Relaxed structures from a DFT study of the aqueous equilibrium [In(C6H6O7)(H2O)4]⁺ ⇌ [In(C6H5O7)(H2O)4] + H⁺; ligand, in any protonation state: citrate

They can include metastable forms and fragments. Learned potentials proposed many of the starting structures.

A dissolved species (6 C, 18 H, 1 In and 13 O atoms, charge +1, singlet), relaxed in B3LYP-D4 in a continuum of water:
38
pbc="F F F"
In 1.008 -1.062 -1.456
O -3.223 1.543 2.864
C -1.974 1.262 2.247
C -2.082 -0.169 1.633
C -0.811 -0.755 1.042
O -0.71 -0.699 -0.24
O 0.047 -1.241 1.805
C -1.811 2.376 1.189
C -0.668 2.269 0.186
O -0.912 2.414 -1.03
O 0.508 2.062 0.652
C -0.904 1.275 3.376
O -1.243 0.975 4.514
O 0.33 1.593 3.089
H -2.866 -0.124 0.866
H -2.41 -0.835 2.443
H -2.754 2.421 0.631
H -1.691 3.335 1.72
O 2.719 -1.421 -2.811
O -0.255 -1.937 -3.164
O 2.193 -1.675 0.403
O 0.131 0.661 -2.701
O 2.245 0.763 -0.83
O 0.766 -3.347 -1.079
H -3.206 1.137 3.75
H 0.471 1.813 2.077
H 3.58 -1.491 -2.362
H 2.637 -2.22 -3.361
H -0.522 -1.214 -3.757
H 0.174 -2.604 -3.727
H 2.859 -0.994 0.599
H 1.473 -1.568 1.099
H -0.193 1.395 -2.098
H 0.792 1.067 -3.286
H 2.51 1.301 -1.594
H 1.63 1.347 -0.288
H 0.649 -3.947 -1.833
H 1.511 -3.704 -0.566

A dissolved species (6 C, 14 H, 1 In and 11 O atoms, charge +1, singlet), relaxed in B3LYP-D4 in a continuum of water:
32
pbc="F F F"
In -0.921 -0.335 1.162
O -0.244 0.11 -1.049
C 0.997 0.837 -0.983
C 0.659 2.298 -0.645
C -0.117 2.66 0.623
O -0.11 3.848 0.966
O -0.798 1.776 1.279
C 1.709 0.812 -2.344
C 2.237 -0.528 -2.796
O 3.204 -0.678 -3.515
O 1.496 -1.553 -2.354
C 1.889 0.208 0.126
O 1.273 -0.455 1.034
O 3.11 0.383 0.089
H 1.593 2.876 -0.626
H 0.062 2.7 -1.481
H 0.993 1.149 -3.112
H 2.545 1.521 -2.346
O -1.002 -2.532 0.868
O -2.774 -0.386 -0.173
O -2.682 -0.095 2.589
O -0.148 -0.785 3.28
H -0.078 -0.747 -1.491
H 1.841 -2.405 -2.685
H -1.895 -2.918 0.886
H -0.476 -3.035 1.515
H -2.588 -0.465 -1.123
H -3.426 -1.076 0.034
H -3.485 0.283 2.191
H -2.968 -0.915 3.026
H -0.657 -1.424 3.806
H 0.761 -1.129 3.245

A dissolved species (6 C, 12 H, 1 In and 10 O atoms, charge +1, singlet), relaxed in B3LYP-D4 in a continuum of water:
29
pbc="F F F"
In 0.581 1.502 -0.937
O 0.59 -0.386 0.223
C -0.671 -0.495 0.92
C -1.806 -0.894 -0.047
C -2.108 -0.053 -1.291
O -1.242 0.787 -1.765
O -3.191 -0.248 -1.855
C -0.52 -1.531 2.041
C -0.003 -2.865 1.558
O 0.672 -3.018 0.548
O -0.319 -3.868 2.364
C -0.961 0.908 1.523
O -0.41 1.912 0.93
O -1.713 1.002 2.492
H -1.594 -1.905 -0.43
H -2.739 -0.972 0.529
H 0.21 -1.169 2.784
H -1.473 -1.673 2.565
O 2.535 2.096 -0.081
O 1.673 0.861 -2.738
O 0.335 3.514 -1.778
H 2.919 1.437 0.524
H 2.573 0.524 -2.58
H 0.213 4.222 -1.119
H 1.058 3.809 -2.361
H 0.862 -1.286 -0.073
H 3.231 2.308 -0.728
H 0.084 -4.698 2.041
H 1.214 0.178 -3.26

A dissolved species (6 C, 18 H, 1 In and 13 O atoms, charge +1, singlet), relaxed in B3LYP-D4 in a continuum of water:
38
pbc="F F F"
In 0.996 -1.081 -1.539
O -3.139 1.512 2.968
C -1.903 1.272 2.307
C -1.959 -0.188 1.76
C -0.7 -0.735 1.105
O -0.639 -0.63 -0.17
O 0.188 -1.247 1.822
C -1.847 2.347 1.199
C -0.741 2.267 0.155
O -1.035 2.362 -1.055
O 0.461 2.139 0.581
C -0.79 1.382 3.387
O -1.073 1.131 4.552
O 0.421 1.714 3.03
H -2.788 -0.218 1.041
H -2.202 -0.835 2.614
H -2.814 2.315 0.68
H -1.764 3.333 1.686
O 3.013 -1.349 -2.531
O 0.657 -2.039 -3.622
O 2.125 -1.904 0.235
O -0.191 0.445 -2.685
O 2.11 0.786 -0.917
O 0.029 -3.148 -1.283
H -3.052 1.165 3.874
H 0.503 1.913 2.006
H 3.763 -1.164 -1.94
H 3.175 -2.235 -2.899
H -0.283 -2.22 -3.794
H 0.946 -1.468 -4.354
H 2.928 -1.39 0.423
H 1.478 -1.704 0.986
H -0.433 1.234 -2.118
H 0.261 0.793 -3.471
H 2.372 1.326 -1.681
H 1.503 1.372 -0.365
H 0.55 -3.887 -1.64
H -0.127 -3.363 -0.348

A dissolved species (6 C, 12 H, 1 In and 10 O atoms, charge +1, singlet), relaxed in B3LYP-D4 in a continuum of water:
29
pbc="F F F"
In 0.6 1.497 -0.942
O 0.599 -0.393 0.215
C -0.661 -0.496 0.915
C -1.801 -0.886 -0.05
C -2.1 -0.04 -1.291
O -1.231 0.796 -1.765
O -3.186 -0.228 -1.853
C -0.514 -1.536 2.033
C -0.006 -2.871 1.545
O 0.668 -3.025 0.535
O -0.329 -3.875 2.348
C -0.942 0.908 1.522
O -0.387 1.909 0.928
O -1.691 1.004 2.493
H -1.595 -1.898 -0.436
H -2.732 -0.959 0.528
H 0.221 -1.179 2.775
H -1.466 -1.672 2.559
O 2.554 2.098 -0.093
O 1.704 0.849 -2.732
O 0.337 3.499 -1.803
H 2.946 1.437 0.506
H 2.586 0.472 -2.56
H -0.137 4.123 -1.223
H 1.155 3.952 -2.074
H 0.866 -1.295 -0.082
H 3.245 2.319 -0.742
H 0.067 -4.707 2.021
H 1.231 0.197 -3.279

A dissolved species (6 C, 12 H, 1 In and 10 O atoms, charge +1, singlet), relaxed in B3LYP-D4 in a continuum of water:
29
pbc="F F F"
In 0.575 1.508 -0.927
O 0.584 -0.384 0.228
C -0.676 -0.492 0.927
C -1.813 -0.889 -0.038
C -2.112 -0.05 -1.285
O -1.248 0.793 -1.755
O -3.192 -0.25 -1.853
C -0.525 -1.531 2.046
C -0.006 -2.863 1.56
O 0.671 -3.012 0.551
O -0.324 -3.868 2.363
C -0.965 0.91 1.533
O -0.41 1.915 0.944
O -1.718 1.004 2.501
H -1.605 -1.902 -0.42
H -2.745 -0.962 0.538
H 0.205 -1.169 2.79
H -1.478 -1.673 2.57
O 2.527 2.103 -0.068
O 1.663 0.855 -2.728
O 0.334 3.521 -1.769
H 2.911 1.439 0.531
H 2.582 0.57 -2.577
H 0.501 4.256 -1.152
H 0.879 3.698 -2.556
H 0.855 -1.284 -0.067
H 3.224 2.323 -0.711
H 0.079 -4.698 2.038
H 1.23 0.132 -3.216

A dissolved species with 12 outer waters (6 C, 38 H, 1 In and 23 O atoms, charge +1, singlet), relaxed in B3LYP-D4 in a continuum of water:
68
pbc="F F F"
In -0.038 0.254 0.372
O 0.487 0.676 -1.885
C 1.599 1.581 -1.953
C 1.046 2.997 -1.769
C 0.26 3.349 -0.505
O 0.028 4.55 -0.307
O -0.171 2.434 0.302
C 2.292 1.464 -3.324
C 3.012 0.146 -3.518
O 4.102 0.032 -4.054
O 2.323 -0.881 -3.037
C 2.594 1.235 -0.813
O 2.128 0.588 0.178
O 3.779 1.601 -0.912
H 1.873 3.716 -1.845
H 0.371 3.206 -2.616
H 1.52 1.554 -4.106
H 3.009 2.28 -3.461
O 0.076 -1.888 -0.145
O -1.983 0.021 -0.827
O -1.495 0.524 1.977
O 0.987 -0.437 2.342
H 0.783 -0.179 -2.265
H 2.86 -1.749 -2.934
H -0.602 -2.405 0.396
H 0.967 -2.324 -0.018
H -1.785 -0.513 -1.638
H -2.69 -0.505 -0.361
H -2.337 1.008 1.775
H -1.733 -0.262 2.536
H 0.478 -1.09 2.847
H 1.901 -0.812 2.24
O 3.494 -1.454 2.029
H 3.896 -1.891 2.794
H 4.165 -0.795 1.699
O -3.906 -1.512 0.26
H -4.32 -1.129 1.073
H -4.632 -1.703 -0.352
O -1.119 -1.794 -2.687
H -0.612 -2.077 -1.896
H -1.737 -2.518 -2.867
O 5.268 0.318 1.011
H 4.755 0.839 0.341
H 5.577 0.971 1.656
O -1.625 3.683 2.366
H -1.644 4.628 2.154
H -1.072 3.28 1.655
O 2.473 -3.048 0.099
H 2.931 -2.515 0.801
H 2.402 -3.945 0.46
O -3.702 2.059 1.639
H -3.728 2.204 0.662
H -3.121 2.778 1.984
O -3.415 2.373 -1.077
H -2.879 1.549 -1.137
H -4.185 2.217 -1.642
O -2.391 -1.524 3.452
H -3.315 -1.198 3.343
H -2.207 -1.515 4.404
O -1.831 -3.094 1.198
H -1.875 -2.702 2.095
H -2.615 -2.692 0.759
O 3.578 -3.021 -2.417
H 3.303 -3.832 -2.873
H 3.224 -3.101 -1.495
O -4.704 -0.322 2.58
H -4.459 0.606 2.351
H -5.616 -0.293 2.906

A dissolved species with 12 outer waters (6 C, 36 H, 1 In and 22 O atoms, charge +1, singlet), relaxed in B3LYP-D4 in a continuum of water:
65
pbc="F F F"
In 0.257 0.974 0.528
O 0.316 -1.113 1.271
C -0.888 -1.419 1.994
C -2.054 -1.682 1.019
C -2.328 -0.685 -0.106
O -1.701 0.429 -0.19
O -3.204 -0.998 -0.94
C -0.622 -2.652 2.87
C -0.009 -3.815 2.117
O 0.652 -3.681 1.083
O -0.212 -4.975 2.686
C -1.185 -0.181 2.888
O -0.628 0.926 2.527
O -1.929 -0.304 3.859
H -1.899 -2.657 0.532
H -2.986 -1.779 1.597
H 0.101 -2.392 3.662
H -1.543 -2.981 3.366
O 2.281 1.264 1.322
O 1.069 0.209 -1.33
O -0.046 3.079 0.205
H 2.944 0.881 0.679
H 2.059 0.159 -1.32
H 0.661 3.58 0.696
H -0.018 3.351 -0.764
H 0.619 -1.937 0.819
H 2.458 2.226 1.459
H 0.266 -5.731 2.196
H 0.714 0.592 -2.183
O -0.171 1.22 -3.431
H 0.158 1.067 -4.329
H -1.116 0.879 -3.412
O 3.596 -0.106 -0.528
H 3.581 -1.035 -0.197
H 4.491 0.053 -0.913
O 0.957 -7.007 1.551
H 1.916 -6.886 1.463
H 0.644 -7.163 0.645
O 6.084 0.34 -1.596
H 6.594 0.998 -1.096
H 6.057 0.692 -2.5
O -4.594 -3.375 -0.76
H -4.106 -2.519 -0.816
H -5.431 -3.21 -1.218
O -4.254 2.647 -3.273
H -3.699 3.421 -3
H -4.602 2.881 -4.147
O 3.43 -2.678 0.518
H 3.914 -3.355 0.02
H 2.56 -3.077 0.697
O -2.696 0.378 -3.34
H -2.901 -0.09 -2.498
H -3.264 1.187 -3.326
O -2.681 4.72 -2.413
H -2.709 5.489 -3.002
H -1.744 4.413 -2.433
O -0.123 3.689 -2.35
H 0.609 4.214 -2.708
H -0.105 2.82 -2.833
O 1.881 3.896 1.863
H 2.348 4.738 1.973
H 1.369 3.732 2.699
O 0.27 3.15 3.907
H -0.113 2.33 3.518
H 0.707 2.861 4.723

A dissolved species with 12 outer waters (6 C, 42 H, 1 In and 25 O atoms, charge +1, singlet), relaxed in B3LYP-D4 in a continuum of water:
74
pbc="F F F"
In 0.451 -0.853 -0.658
O -3.069 1.914 4.236
C -1.951 1.581 3.417
C -2.256 0.201 2.76
C -1.094 -0.468 2.045
O -1.091 -0.383 0.763
O -0.221 -1.04 2.728
C -1.881 2.736 2.398
C -0.883 2.636 1.254
O -1.281 2.828 0.076
O 0.334 2.406 1.543
C -0.728 1.456 4.372
O -0.91 1.078 5.52
O 0.465 1.749 3.922
H -3.094 0.35 2.068
H -2.572 -0.471 3.57
H -2.887 2.847 1.977
H -1.642 3.663 2.945
O 1.965 -1.088 -2.197
O -1.163 -1.589 -2.08
O 1.725 -1.596 1.109
O -0.332 1.02 -1.784
O 1.871 0.951 -0.08
O 0.318 -3.179 -0.539
H -2.99 1.41 5.067
H 0.47 2.05 2.914
H 2.824 -1.449 -1.826
H 1.625 -1.691 -2.917
H -1.895 -0.947 -2.293
H -0.717 -1.821 -2.926
H 2.535 -1.048 1.288
H 1.09 -1.449 1.87
H -0.672 1.678 -1.132
H 0.426 1.478 -2.212
H 2.066 1.49 -0.883
H 1.333 1.551 0.503
H 0.024 -3.675 -1.338
H 1.159 -3.606 -0.27
O 0.46 4.536 -1.334
H -0.075 5.044 -1.963
H -0.18 3.955 -0.865
O 0.944 -2.392 -6.711
H 1.828 -2.083 -6.966
H 0.336 -1.771 -7.143
O 2.852 -3.947 0.376
H 3.111 -4.679 0.955
H 2.556 -3.215 0.963
O 3.088 0.522 4.101
H 3.042 -0.321 4.577
H 2.174 0.867 4.121
O 1.915 2.488 -2.342
H 2.515 2.662 -3.082
H 1.493 3.349 -2.09
O 0.618 -2.497 -3.984
H 0.731 -2.468 -4.964
H 0.411 -3.423 -3.733
O -3.287 -0.033 -2.609
H -3.166 0.476 -3.425
H -3.441 0.646 -1.904
O -3.724 1.748 -0.596
H -2.896 2.217 -0.339
H -4.363 2.448 -0.796
O 3.898 -0.028 1.489
H 3.682 0.224 2.418
H 3.366 0.579 0.931
O 4.206 -1.936 -1.021
H 3.9 -2.757 -0.575
H 4.323 -1.305 -0.289
O -0.249 -4.793 -2.738
H 0.229 -5.635 -2.677
H -1.169 -5.036 -2.928
O -5.603 1.691 3.027
H -6.152 2.367 3.45
H -4.725 1.78 3.457
